Relaxed point defects in KTe2La4P3 (R-3m)

Each is one defect in a periodic cell, named by the atoms that it adds and removes. Nearby atoms may have rearranged, and its site needn't be the most stable one. Unless it was free, the lattice is the bulk crystal's, which may come from another functional.

P in place of one K atom (K6La28P22Te14, charge +2), relaxed in r2SCAN:
70
Lattice="-8.8182 -7.6368 0 2.2045 -11.4552 0 0 -2.5456 18.9209" pbc="T T T"
K -4.4 -15.296 0.099
K -6.639 -11.474 0.098
K -2.209 -11.439 0.102
K -0.052 -7.681 0.093
K -4.433 -7.589 0.094
K -2.16 -3.843 0.093
Te -6.629 -14.006 2.414
Te -2.214 -14.01 2.411
Te -4.413 -10.182 2.414
Te 0.022 -10.208 2.417
Te -6.659 -6.388 2.414
Te -2.214 -6.373 2.426
Te -0.004 -2.511 2.408
La -6.623 -16.559 4.302
La -4.419 -12.74 4.311
La -0.004 -12.745 4.296
La -6.626 -8.916 4.299
La -2.199 -8.933 4.304
La -4.438 -5.109 4.298
La -0.007 -5.078 4.298
P -6.624 -19.097 6.068
P -4.413 -15.276 6.073
P -6.619 -11.462 6.065
P -2.215 -11.462 6.065
P -4.413 -7.635 6.065
P -0.009 -7.637 6.063
P -2.217 -3.834 6.064
La -4.424 -17.846 7.719
La -6.634 -14.016 7.717
La -2.204 -14.013 7.718
La -4.417 -10.186 7.709
La -0.004 -10.197 7.713
La -2.211 -6.38 7.717
La -0.014 -2.556 7.722
P -6.62 -16.554 9.499
P -2.214 -16.553 9.497
P -4.421 -12.732 9.493
P -0.004 -12.731 9.5
P -6.621 -8.926 9.501
P -2.21 -8.923 9.501
P -0.008 -5.095 9.502
La -6.623 -19.108 11.124
La -4.419 -15.288 11.106
La -6.619 -11.472 11.129
La -2.219 -11.464 11.119
La -4.408 -7.657 11.116
La -0.018 -7.661 11.119
La -2.217 -3.836 11.12
P -4.405 -17.828 12.929
P -6.625 -14.027 12.936
P -2.223 -14 12.927
P -4.43 -10.197 12.923
P 0.01 -10.202 12.922
P -2.208 -6.358 12.929
P -0.01 -2.553 12.959
La -2.258 -16.591 14.513
La -6.626 -16.515 14.522
La -4.373 -12.771 14.516
La -0.047 -12.711 14.502
La -6.574 -8.915 14.508
La -0.015 -5.149 14.51
La -2.212 -8.928 14.614
Te -4.41 -15.289 16.507
Te -2.261 -11.506 16.522
Te 0.045 -7.666 16.517
Te -4.422 -7.596 16.517
Te -6.633 -19.297 16.687
Te 0.146 -15.19 16.685
Te -6.759 -11.374 16.683
P -0.006 -2.565 17.616

P in place of one K atom (K6La28P22Te14, charge +4), relaxed in r2SCAN:
70
Lattice="-8.8182 -7.6368 0 2.2045 -11.4552 0 0 -2.5456 18.9209" pbc="T T T"
P -6.612 -19.092 1.335
Te 0.127 -10.277 2.217
Te -6.755 -6.47 2.239
Te 0.018 -2.365 2.24
Te -6.678 -13.972 2.385
Te -2.208 -14.041 2.383
Te -4.366 -10.136 2.386
Te -2.234 -6.35 2.398
La -4.415 -12.716 4.277
La -6.612 -16.499 4.372
La -0.053 -12.734 4.378
La -6.577 -8.939 4.391
La -2.253 -8.875 4.372
La -4.383 -5.057 4.38
La -0.009 -5.134 4.369
P -6.62 -19.092 5.957
P -4.424 -15.286 5.98
P -6.636 -11.441 5.999
P -2.194 -11.445 5.996
P -4.403 -7.649 5.994
P -0.002 -7.624 5.98
P -2.225 -3.818 5.985
La -4.417 -17.811 7.756
La -6.616 -13.987 7.751
La -2.222 -13.996 7.753
La -4.415 -10.188 7.754
La -0.006 -10.18 7.756
La -2.214 -6.354 7.764
La -0.007 -2.538 7.76
P -6.618 -16.544 9.43
P -4.413 -12.732 9.436
P -0.01 -12.719 9.423
P -6.618 -8.909 9.432
P -2.211 -8.902 9.442
P -4.418 -5.099 9.433
P -0.002 -5.097 9.421
La -6.617 -19.096 11.143
La -4.431 -15.278 11.132
La -2.227 -11.44 11.133
La -0.016 -7.62 11.149
La -2.193 -3.816 11.142
La -6.621 -11.447 11.157
La -4.418 -7.648 11.156
P -2.197 -14.035 12.841
P -4.429 -17.812 12.912
P -6.632 -14.042 12.888
P -4.418 -10.192 12.859
P 0.015 -10.166 12.871
P -2.209 -6.326 12.901
P 0.009 -2.54 12.867
La -0.097 -12.68 14.409
La -2.284 -16.578 14.488
La -6.657 -16.496 14.527
La -4.396 -12.757 14.567
La -6.583 -8.966 14.578
La -2.224 -8.884 14.602
La 0.041 -5.073 14.573
Te -4.416 -15.383 16.486
Te -6.524 -11.481 16.457
Te -2.194 -11.48 16.457
Te -4.423 -7.551 16.513
Te 0.009 -7.622 16.515
Te -6.795 -19.863 16.848
Te 0.63 -14.682 16.875
K -6.55 -13.955 18.834
K -2.255 -14.03 18.841
K -4.39 -10.191 18.808
K -4.486 -17.836 18.901
K -0.052 -10.154 18.86
K -2.21 -6.332 18.877

P in place of one La atom (K7La27P22Te14, charge +1, atomic moments summing to 0.5 μB), loosely relaxed in r2SCAN:
70
Lattice="-8.8182 -7.6368 0 2.2045 -11.4552 0 0 -2.5456 18.9209" pbc="T T T"
Te -6.636 -14 2.411
Te -2.226 -13.996 2.398
Te -4.418 -10.164 2.403
Te -0.013 -10.206 2.394
Te -6.621 -6.369 2.405
Te -2.197 -6.363 2.408
Te -0.007 -2.558 2.402
La -6.633 -16.553 4.32
La -4.419 -12.721 4.294
La -0.001 -12.744 4.311
La -6.628 -8.914 4.326
La -2.19 -8.913 4.313
La -4.404 -5.084 4.295
La -0.005 -5.085 4.334
P -4.455 -15.267 6.033
P -2.235 -11.433 6.045
P -2.206 -3.834 6.03
P -6.616 -19.104 6.054
P -6.61 -11.436 6.116
P -4.406 -7.66 6.051
P 0.034 -7.657 6.095
La -4.337 -17.776 7.686
La -2.218 -14.019 7.739
La -6.607 -13.913 7.738
La -4.334 -10.198 7.725
La 0 -10.284 7.786
La -2.175 -6.373 7.761
La -0.107 -2.501 7.798
P -0.133 -12.805 9.356
P -4.457 -12.693 9.451
P -2.182 -8.928 9.455
P -4.4 -5.101 9.455
P 0.015 -5.101 9.461
P -6.448 -16.823 9.649
P -6.777 -8.619 9.652
P -5.633 -18.52 10.827
La -4.344 -15.184 11.165
La -2.153 -11.45 11.185
La -4.306 -7.623 11.168
La -2.166 -3.774 11.184
La -6.657 -11.483 11.255
La -0.036 -7.666 11.257
P -4.524 -17.878 12.621
P -6.618 -14.034 12.87
P -2.205 -14.006 12.883
P -4.449 -10.19 12.859
P -2.236 -6.369 12.896
P -0.166 -10.078 12.956
P 0.01 -2.736 12.972
La 0.048 -12.693 14.506
La -6.754 -16.569 14.563
La -2.142 -16.51 14.62
La -4.405 -12.741 14.619
La -6.682 -9.018 14.551
La -2.266 -8.929 14.664
La -0.026 -5.122 14.662
Te -4.46 -15.342 16.44
Te -6.613 -19.113 16.475
Te -0.043 -15.251 16.521
Te -6.607 -11.476 16.544
Te -2.198 -11.513 16.518
Te -4.519 -7.61 16.478
Te -0.026 -7.678 16.575
K -4.458 -17.82 18.919
K -6.61 -14.021 18.919
K -2.26 -14.019 18.907
K -4.396 -10.163 18.902
K -0.004 -10.233 18.918
K -2.245 -6.368 18.908
K -0.004 -2.559 18.914

Te in place of one K atom (K6La28P21Te15, charge +1), loosely relaxed in r2SCAN:
70
Lattice="-8.8182 -7.6368 0 2.2045 -11.4552 0 0 -2.5456 18.9209" pbc="T T T"
Te 1.132 -12.058 0.575
Te 0.065 -10.089 2.329
Te 0.13 -2.51 2.302
Te -2.213 -14.007 2.4
Te -6.645 -13.948 2.388
Te -4.413 -10.17 2.4
Te -6.648 -6.375 2.446
Te -2.183 -6.411 2.379
La -4.415 -12.709 4.31
La -4.398 -5.082 4.305
La -6.513 -16.481 4.383
La -0.025 -12.736 4.356
La -6.542 -8.85 4.393
La -2.264 -8.893 4.372
La -0.019 -5.158 4.374
P -6.622 -19.084 5.992
P -4.376 -15.248 6.039
P -6.629 -11.442 5.999
P -2.179 -11.448 6.004
P -4.372 -7.636 6.036
P -0.002 -7.642 5.996
P -2.188 -3.795 6.001
La -4.394 -17.786 7.772
La -6.59 -13.975 7.766
La -2.178 -13.98 7.761
La -4.398 -10.18 7.781
La 0.014 -10.181 7.757
La -2.192 -6.342 7.778
La 0.014 -2.531 7.75
P -6.6 -16.537 9.429
P -4.394 -12.718 9.431
P 0.019 -12.717 9.447
P -6.601 -8.887 9.432
P -2.189 -8.902 9.427
P -4.396 -5.084 9.423
P 0.015 -5.09 9.429
La -6.603 -19.077 11.171
La -4.395 -15.262 11.183
La -6.602 -11.44 11.166
La -2.189 -11.44 11.17
La -4.39 -7.625 11.175
La 0.014 -7.629 11.169
La -2.189 -3.804 11.175
P -6.603 -14.001 12.844
P 0.007 -2.542 12.838
P -4.385 -17.807 12.853
P -2.191 -14.002 12.862
P -4.396 -10.181 12.851
P 0.006 -10.175 12.86
P -2.191 -6.356 12.872
La -6.605 -16.559 14.588
La -2.201 -16.552 14.579
La -4.41 -12.722 14.604
La 0.009 -12.698 14.586
La -6.617 -8.909 14.592
La -2.202 -8.91 14.591
La 0.036 -5.085 14.568
Te -6.612 -19.129 16.482
Te -4.396 -15.307 16.497
Te 0.035 -15.262 16.482
Te -2.213 -11.453 16.525
Te -6.639 -11.441 16.481
Te -4.409 -7.639 16.502
Te 0.004 -7.619 16.497
K -6.571 -13.975 18.808
K 0.041 -10.161 18.815
K -4.481 -17.921 18.916
K -2.31 -14.039 18.884
K -4.542 -10.186 18.91
K -2.278 -6.443 18.885

Te in place of one K atom (K6La28P21Te15, charge +3), relaxed in r2SCAN:
70
Lattice="-8.8182 -7.6368 0 2.2045 -11.4552 0 0 -2.5456 18.9209" pbc="T T T"
K -4.372 -15.2 0.003
K -2.289 -11.462 -0.001
Te 2.199 -11.456 -0.002
K -4.327 -7.631 -0.001
K -0.055 -7.563 0.001
Te 0.153 -10.262 2.099
Te -6.765 -6.45 2.11
Te 0.01 -2.364 2.1
Te -6.628 -13.984 2.392
Te -2.209 -14.014 2.393
Te -4.391 -10.17 2.388
Te -2.208 -6.354 2.403
La -6.606 -16.53 4.297
La -4.407 -12.717 4.301
La -0.01 -12.724 4.281
La -6.604 -8.918 4.296
La -2.22 -8.903 4.307
La -4.395 -5.077 4.317
La 0 -5.102 4.304
P -6.615 -19.093 5.978
P -4.409 -15.299 5.979
P -6.646 -11.436 5.989
P -2.167 -11.442 5.992
P -4.395 -7.652 5.969
P 0.002 -7.625 5.964
P -2.216 -3.81 5.962
La -4.415 -17.817 7.729
La -6.614 -13.995 7.748
La -4.414 -10.197 7.735
La 0.006 -10.187 7.73
La -2.205 -6.352 7.747
La 0.004 -2.543 7.74
La -2.204 -14.003 7.756
P -4.407 -12.727 9.448
P -6.608 -16.54 9.469
P 0.003 -12.727 9.457
P -6.613 -8.904 9.456
P -2.214 -8.91 9.466
P -4.413 -5.098 9.463
P -0.004 -5.104 9.454
La -6.618 -19.102 11.187
La -4.411 -15.273 11.167
La -2.203 -11.456 11.175
La -6.619 -11.445 11.184
La -4.412 -7.644 11.175
La -0.003 -7.647 11.171
La -2.202 -3.815 11.176
P -4.443 -10.205 12.929
P 0.024 -10.206 12.931
P -2.206 -6.331 12.933
P -0.004 -2.554 12.945
P -4.397 -17.813 12.957
P -6.619 -14.009 12.958
P -2.216 -13.994 12.954
La -2.215 -16.566 14.61
La -6.623 -16.536 14.616
La -4.391 -12.736 14.618
La -0.01 -12.721 14.628
La -6.602 -8.909 14.63
La -2.212 -8.911 14.618
La -0.017 -5.114 14.63
Te -4.407 -15.285 16.515
Te -2.222 -11.464 16.531
Te 0.013 -7.658 16.529
Te -4.408 -7.625 16.531
Te -6.622 -19.277 16.823
Te 0.156 -15.182 16.816
Te -6.764 -11.374 16.812
K -6.56 -14.073 18.918
K -2.241 -6.435 18.917

Te in place of one La atom (K7La27P21Te15, charge +1), relaxed in r2SCAN:
70
Lattice="-8.8182 -7.6368 0 2.2045 -11.4552 0 0 -2.5456 18.9209" pbc="T T T"
K -4.453 -7.612 -0.001
Te -2.202 -13.977 2.387
Te -4.421 -10.191 2.374
Te -2.229 -6.367 2.387
Te 0.007 -2.562 2.394
Te -6.627 -14.169 2.526
Te 0.143 -10.091 2.522
Te -6.765 -6.267 2.532
La -4.412 -12.725 4.327
La -0.007 -12.725 4.314
La -6.614 -8.906 4.321
La -2.215 -8.909 4.313
La -4.407 -5.086 4.321
La -0.013 -5.085 4.323
Te -6.631 -16.519 4.464
P -6.62 -19.034 6.015
P -4.475 -15.303 6.009
P -2.216 -11.458 6.019
P -6.626 -11.447 6.018
P 0.048 -7.676 6.01
P -4.4 -7.636 6.017
P -2.205 -3.81 6.028
La -4.42 -17.816 7.746
La -6.618 -13.993 7.755
La -2.203 -13.99 7.751
La -4.421 -10.179 7.763
La -0.004 -10.181 7.754
La -2.229 -6.352 7.757
La 0 -2.544 7.754
P -6.62 -16.541 9.439
P -4.409 -12.736 9.444
P -0.019 -12.74 9.437
P -6.63 -8.903 9.447
P -2.207 -8.9 9.441
P -4.408 -5.094 9.436
P -0.011 -5.083 9.433
La -6.625 -19.082 11.178
La -4.423 -15.271 11.181
La -6.622 -11.45 11.167
La -2.218 -11.446 11.175
La -4.421 -7.634 11.174
La -0.005 -7.636 11.175
La -2.214 -3.815 11.182
P -4.415 -17.821 12.876
P -6.623 -13.995 12.878
P -2.216 -13.996 12.875
P -4.425 -10.183 12.877
P -0.013 -10.183 12.884
P -2.212 -6.365 12.88
P -0.008 -2.542 12.87
La -6.62 -16.546 14.599
La -2.214 -16.539 14.603
La -4.42 -12.727 14.606
La -0.013 -12.729 14.609
La -6.628 -8.904 14.609
La -2.226 -8.907 14.605
La -0.009 -5.08 14.602
Te -6.625 -19.092 16.529
Te -4.414 -15.275 16.531
Te -0.008 -15.276 16.527
Te -6.624 -11.457 16.531
Te -2.22 -11.449 16.53
Te -4.423 -7.634 16.526
Te -0.009 -7.639 16.518
K -4.415 -17.814 18.912
K -6.626 -14.033 18.903
K -2.187 -13.98 18.904
K 2.192 -14.004 18.914
K -0.019 -10.179 18.907
K -2.211 -6.366 18.907

Te in place of one La atom (K7La27P21Te15, charge -1), relaxed in r2SCAN:
70
Lattice="-8.8182 -7.6368 0 2.2045 -11.4552 0 0 -2.5456 18.9209" pbc="T T T"
K -2.193 -11.457 -0.001
Te -6.606 -13.992 2.382
Te -2.184 -13.996 2.387
Te -4.398 -10.175 2.384
Te 0.012 -10.182 2.401
Te -2.202 -6.357 2.376
Te -6.605 -6.344 2.386
Te 0.012 -2.519 2.388
La -6.597 -16.531 4.323
La -4.392 -12.718 4.305
La 0.015 -12.731 4.343
La -6.591 -8.889 4.315
La -2.197 -8.89 4.32
La -4.394 -5.09 4.331
La 0.003 -5.072 4.313
P -6.589 -19.084 6.043
P -4.392 -15.27 6.016
P -2.164 -11.462 6.028
P -6.601 -11.444 5.985
P -4.393 -7.622 6.015
P -0.001 -7.63 6.005
P -2.187 -3.826 6.027
La -6.608 -13.975 7.74
La -2.246 -14.025 7.726
La -4.37 -10.184 7.733
La -2.202 -6.356 7.745
La -4.449 -17.849 7.826
La 0.051 -10.124 7.774
La 0.069 -2.528 7.767
P -0.061 -12.816 9.331
P -6.625 -16.392 9.364
P -6.468 -8.993 9.373
P -4.405 -5.113 9.447
P -4.381 -12.739 9.463
P -2.157 -8.921 9.464
P -0.025 -5.05 9.459
La -6.58 -11.438 11.106
La 0.025 -7.634 11.125
La -4.446 -15.329 11.17
La -2.223 -11.479 11.188
La -4.455 -7.646 11.158
La -2.26 -3.86 11.188
Te 1.219 -12.049 11.488
P -6.614 -13.994 12.875
P -2.251 -13.985 12.886
P -4.416 -10.186 12.885
P -2.201 -6.363 12.881
P 0.012 -2.624 12.907
P -4.277 -17.763 12.963
P -0.074 -10.054 13.001
La -6.558 -16.569 14.537
La -6.608 -8.839 14.538
La -2.216 -16.533 14.62
La -4.438 -12.726 14.599
La -0.045 -12.728 14.562
La -2.242 -8.899 14.606
La -0.006 -5.146 14.605
Te -6.626 -19.093 16.49
Te -4.423 -15.249 16.547
Te 0.033 -15.248 16.53
Te -2.212 -11.46 16.528
Te -6.634 -11.411 16.485
Te 0.023 -7.654 16.512
Te -4.414 -7.637 16.553
K -6.599 -21.609 18.916
K -4.415 -17.804 18.913
K -6.616 -13.972 18.908
K -4.414 -10.184 18.915
K 0.002 -10.185 18.915
K -2.184 -6.361 18.913

Te in place of one La atom (K7La27P21Te15, charge -3), loosely relaxed in r2SCAN:
70
Lattice="-8.8182 -7.6368 0 2.2045 -11.4552 0 0 -2.5456 18.9209" pbc="T T T"
Te -6.614 -14.004 2.386
Te -2.183 -13.999 2.382
Te -4.398 -10.175 2.385
Te 0.013 -10.2 2.409
Te -6.612 -6.353 2.381
Te -2.195 -6.374 2.371
Te 0.006 -2.535 2.398
La -4.389 -12.722 4.317
La -6.595 -8.888 4.327
La -4.394 -5.094 4.341
La -0.001 -5.091 4.34
La -6.609 -16.543 4.355
La 0.008 -12.737 4.372
La -2.188 -8.903 4.353
P -6.593 -19.094 6.046
P -4.41 -15.288 5.965
P -2.186 -11.456 5.999
P -6.6 -11.435 5.963
P -0.007 -7.654 6.023
P -4.392 -7.625 6.008
P -2.192 -3.85 5.991
La -6.608 -13.958 7.732
La -2.274 -14.028 7.732
La -4.436 -17.843 7.838
La -4.385 -10.18 7.751
La -2.197 -6.353 7.763
La 0.067 -2.541 7.79
La 0.068 -10.208 7.902
P -0.115 -12.945 9.181
P -6.534 -16.323 9.321
P -4.414 -12.73 9.444
P -6.487 -8.983 9.372
P -2.199 -8.89 9.448
P -4.397 -5.116 9.454
P -0.008 -5.084 9.469
Te 0.834 -11.434 11.15
La -4.427 -15.323 11.17
La -2.275 -11.457 11.153
La -6.626 -11.431 11.168
La 0.038 -7.71 11.158
La -4.454 -7.631 11.176
La -2.154 -3.778 11.198
P -6.585 -14.035 12.889
P -2.215 -13.97 12.874
P -4.427 -10.186 12.904
P -2.196 -6.365 12.874
P -4.267 -17.747 12.974
P 0.078 -2.795 13.003
P -0.115 -9.974 13.135
La 0.077 -12.719 14.418
La -6.652 -8.909 14.499
La -6.539 -16.564 14.564
La -2.18 -16.532 14.603
La -4.401 -12.736 14.594
La -2.265 -8.885 14.634
La 0.014 -5.156 14.636
Te -6.604 -19.115 16.495
Te 0.035 -15.213 16.526
Te -2.158 -11.501 16.49
Te -6.575 -11.442 16.537
Te -4.394 -15.255 16.566
Te 0.033 -7.698 16.583
Te -4.448 -7.626 16.567
K -4.424 -17.81 18.919
K -6.61 -13.99 18.919
K -2.182 -13.999 18.916
K -8.787 -10.179 18.908
K -4.378 -10.191 18.9
K 0.008 -10.23 18.916
K -2.188 -6.357 18.898

Te in place of one La atom (K7La27P21Te15, charge -2, atomic moments summing to 0.5 μB), loosely relaxed in r2SCAN:
70
Lattice="-8.8182 -7.6368 0 2.2045 -11.4552 0 0 -2.5456 18.9209" pbc="T T T"
K -4.413 -15.267 -0.002
K -2.192 -11.459 0.005
Te -6.613 -14.012 2.39
Te -2.187 -14.007 2.386
Te -4.406 -10.181 2.388
Te 0.014 -10.197 2.402
Te -6.609 -6.365 2.389
Te -2.2 -6.379 2.382
Te 0.004 -2.54 2.392
La -4.391 -12.728 4.318
La -6.604 -8.905 4.333
La -2.192 -8.918 4.345
La -4.4 -5.09 4.341
La -0.002 -5.088 4.331
La -6.608 -16.548 4.351
La 0.007 -12.738 4.361
P -6.605 -19.098 6.046
P -4.411 -15.289 5.998
P -6.608 -11.465 5.988
P -2.186 -11.47 6.016
P -4.395 -7.626 6.008
P -0.007 -7.646 6.026
P -2.191 -3.844 6.02
La -6.61 -13.967 7.745
La -2.265 -14.031 7.746
La -4.398 -10.177 7.74
La -4.429 -17.866 7.822
La 0.025 -10.178 7.839
La -2.206 -6.36 7.765
La 0.061 -2.526 7.786
P -0.099 -12.901 9.277
P -6.541 -16.367 9.357
P -6.494 -8.988 9.388
P -4.41 -12.723 9.45
P -2.218 -8.903 9.45
P -4.409 -5.11 9.455
P -0.001 -5.082 9.459
Te 1.003 -11.169 10.979
La 0.004 -7.671 11.141
La -4.408 -15.298 11.179
La -2.257 -11.454 11.151
La -6.631 -11.437 11.171
La -4.454 -7.63 11.171
La -2.162 -3.838 11.205
P -6.592 -14.041 12.891
P -2.169 -13.97 12.875
P -4.422 -10.184 12.885
P -2.191 -6.385 12.889
P -4.27 -17.732 12.963
P 0.012 -2.744 12.985
P -0.101 -10.054 13.065
La 0.065 -12.767 14.523
La -6.655 -8.897 14.494
La -6.537 -16.57 14.565
La -2.181 -16.548 14.615
La -4.402 -12.729 14.582
La -2.262 -8.895 14.633
La 0.023 -5.143 14.628
Te -6.592 -19.107 16.505
Te -4.394 -15.256 16.55
Te -2.174 -11.491 16.506
Te -6.576 -11.436 16.522
Te 0.026 -7.702 16.547
Te -4.439 -7.644 16.548
Te 0.03 -15.253 16.559
K -6.616 -13.998 18.911
K -8.786 -10.177 18.912
K -4.388 -10.193 18.908
K 0.009 -10.219 18.916
K -2.19 -6.379 18.907

K in place of one P atom (K8La28P20Te14, charge +4), relaxed in r2SCAN:
70
Lattice="-8.8182 -7.6368 0 2.2045 -11.4552 0 0 -2.5456 18.9209" pbc="T T T"
Te -2.483 -14.211 2.222
Te -6.66 -13.666 2.232
Te -4.085 -10.309 2.226
Te -2.201 -6.362 2.452
Te 0.149 -10.26 2.555
Te -6.757 -6.456 2.552
Te -0.014 -2.367 2.553
La -6.613 -16.021 4.037
La -0.462 -12.993 4.028
La -6.155 -9.172 4.029
La -4.407 -12.729 4.38
La -2.071 -8.906 4.367
La -4.475 -5.201 4.365
La -0.059 -4.975 4.358
K -6.606 -19.099 5.435
P -4.453 -15.309 6.009
P -2.157 -11.477 6.008
P -6.617 -11.405 5.996
P -4.456 -7.674 6.015
P 0.053 -7.661 6.029
P -2.209 -3.761 6.018
La -6.584 -14.053 7.793
La -2.168 -13.946 7.791
La -4.467 -10.175 7.792
La -2.205 -6.361 7.795
La -4.193 -17.702 7.94
La -0.206 -10.054 7.936
La -0.003 -2.79 7.941
P -6.61 -16.605 9.363
P -4.41 -12.731 9.439
P 0.045 -12.705 9.366
P -6.663 -8.891 9.364
P -2.244 -8.884 9.462
P -4.365 -5.074 9.467
P -0.005 -5.142 9.462
La -6.613 -19.088 11.177
La -4.408 -15.246 11.24
La -6.585 -11.46 11.239
La -2.229 -11.463 11.237
La -4.416 -7.626 11.257
La 0 -7.644 11.262
La -2.192 -3.816 11.259
P -4.412 -17.814 12.858
P -6.612 -14.007 12.857
P -2.203 -14.004 12.859
P -4.408 -10.176 12.866
P -0.009 -10.19 12.86
P -2.206 -6.373 12.864
P 0.007 -2.553 12.854
La -6.621 -16.556 14.627
La -2.212 -16.551 14.643
La -4.406 -12.722 14.648
La -0.009 -12.734 14.619
La -6.626 -8.881 14.621
La 0.027 -5.091 14.632
La -2.197 -8.911 14.658
Te -6.663 -19.112 16.497
Te -4.417 -15.277 16.511
Te 0.035 -15.306 16.489
Te -2.21 -11.467 16.531
Te -6.601 -11.403 16.502
Te -4.412 -7.633 16.528
Te 0.012 -7.639 16.529
K -4.558 -17.893 18.787
K -2.076 -14.1 18.784
K -6.604 -13.842 18.794
K -0.042 -10.206 18.907
K -4.405 -10.131 18.914
K -2.165 -6.388 18.905
K -0.011 -2.545 18.854

K in place of one Te atom (K8La28P21Te13, charge +3), loosely relaxed in r2SCAN:
70
Lattice="-8.8182 -7.6368 0 2.2045 -11.4552 0 0 -2.5456 18.9209" pbc="T T T"
K -2.233 -11.465 0.007
K -6.602 -11.427 0.003
K -4.396 -7.664 0.012
K -0.005 -0.31 0.225
K -4.076 -15.108 0.263
K -0.33 -7.453 0.271
Te -6.613 -14.018 2.328
Te 0.011 -10.17 2.341
Te -6.631 -6.35 2.342
Te -4.409 -10.183 2.384
Te -2.105 -13.935 2.485
Te -2.311 -6.3 2.486
Te 0.002 -2.642 2.46
La -6.615 -16.548 4.298
La -4.412 -12.718 4.308
La -6.602 -8.913 4.304
La -2.212 -8.917 4.31
La 0.054 -12.705 4.361
La -4.453 -5.064 4.367
La -0.007 -5.136 4.355
P -4.434 -15.259 6.048
P -6.612 -11.459 6.037
P -2.199 -11.445 6.041
P -6.59 -19.075 6.052
P 0.006 -7.661 6.051
P -4.421 -7.634 6.051
P -2.203 -3.813 6.072
La -4.414 -17.822 7.737
La -6.619 -14.007 7.723
La -2.201 -13.994 7.717
La -4.414 -10.185 7.71
La 0.004 -10.198 7.737
La -2.21 -6.372 7.702
La 0.008 -2.55 7.728
P -6.625 -16.532 9.486
P -4.405 -12.724 9.466
P -0.001 -12.748 9.488
P -6.603 -8.906 9.482
P -2.206 -8.906 9.468
P -4.401 -5.089 9.475
P -0.006 -5.095 9.475
La -6.615 -19.099 11.121
La -4.398 -15.268 11.085
La -6.609 -11.473 11.085
La -2.218 -11.455 11.09
La -4.375 -7.623 11.108
La -0.039 -7.626 11.105
La -2.202 -3.871 11.119
P -4.414 -17.824 12.913
P -2.257 -14.008 12.891
P -6.596 -13.945 12.89
P -4.378 -10.221 12.897
P 0.011 -10.193 12.92
P -2.203 -6.376 12.939
P 0.005 -2.533 12.914
La -6.607 -16.364 14.332
La -0.155 -12.833 14.354
La -6.464 -9.008 14.359
La -2.219 -16.586 14.604
La -2.168 -8.921 14.609
La -0.028 -5.064 14.606
La -4.407 -12.737 14.652
Te -4.523 -15.42 16.536
Te 0.046 -15.147 16.531
Te -2.024 -11.496 16.538
Te -6.663 -11.311 16.529
Te 0.108 -7.777 16.528
Te -4.557 -7.669 16.533
K -6.638 -18.925 17.307
K -2.198 -6.369 18.899

K in place of one La atom (K8La27P21Te14, charge -2), loosely relaxed in r2SCAN:
70
Lattice="-8.8182 -7.6368 0 2.2045 -11.4552 0 0 -2.5456 18.9209" pbc="T T T"
K -0.004 -7.662 0
Te -6.62 -13.999 2.379
Te -2.199 -14 2.381
Te -4.413 -10.175 2.385
Te 0.003 -10.192 2.387
Te -6.616 -6.355 2.384
Te -2.202 -6.363 2.373
Te 0.004 -2.534 2.386
La -6.613 -16.539 4.327
La -4.406 -12.725 4.315
La 0.002 -12.729 4.329
La -6.61 -8.905 4.33
La -2.197 -8.905 4.324
La -4.404 -5.094 4.325
La -0.001 -5.082 4.329
P -6.615 -19.091 6.04
P -4.413 -15.283 5.987
P -6.614 -11.45 5.983
P -2.193 -11.461 5.991
P -4.399 -7.626 6.004
P -0.014 -7.639 6.009
P -2.198 -3.832 6.001
La -2.201 -6.36 7.747
La -4.43 -17.826 7.793
La -6.612 -13.978 7.756
La -2.222 -14.013 7.758
La -4.387 -10.188 7.756
La 0.018 -10.188 7.806
La 0 -2.52 7.8
P -6.607 -16.404 9.357
P -0.126 -12.807 9.354
P -6.487 -8.986 9.352
P -4.41 -12.727 9.464
P -2.171 -8.898 9.456
P -4.416 -5.126 9.456
P -0.02 -5.073 9.456
K -6.612 -19.095 11.172
La -4.423 -15.292 11.168
La -2.169 -11.451 11.172
La -6.624 -11.428 11.169
La 0.009 -7.663 11.187
La -4.439 -7.633 11.189
La -2.187 -3.801 11.187
P -6.594 -14.019 12.885
P -2.193 -13.97 12.886
P -4.442 -10.197 12.886
P -2.203 -6.365 12.885
P -4.271 -17.742 12.977
P -0.131 -10.103 12.981
P -0.007 -2.702 12.978
La -6.611 -16.566 14.546
La -2.199 -16.536 14.626
La -4.407 -12.732 14.603
La 0.021 -12.72 14.555
La -6.636 -8.899 14.552
La -2.214 -8.903 14.619
La -0.007 -5.107 14.626
Te -6.612 -19.092 16.514
Te -4.438 -15.266 16.541
Te -2.199 -11.482 16.537
Te -6.588 -11.441 16.535
Te 0.017 -15.245 16.569
Te 0.019 -7.672 16.567
Te -4.441 -7.641 16.562
K -4.424 -17.804 18.918
K -6.615 -13.991 18.917
K -2.216 -14.009 18.918
K -8.793 -10.172 18.916
K -4.398 -10.183 18.918
K -2.2 -6.366 18.912
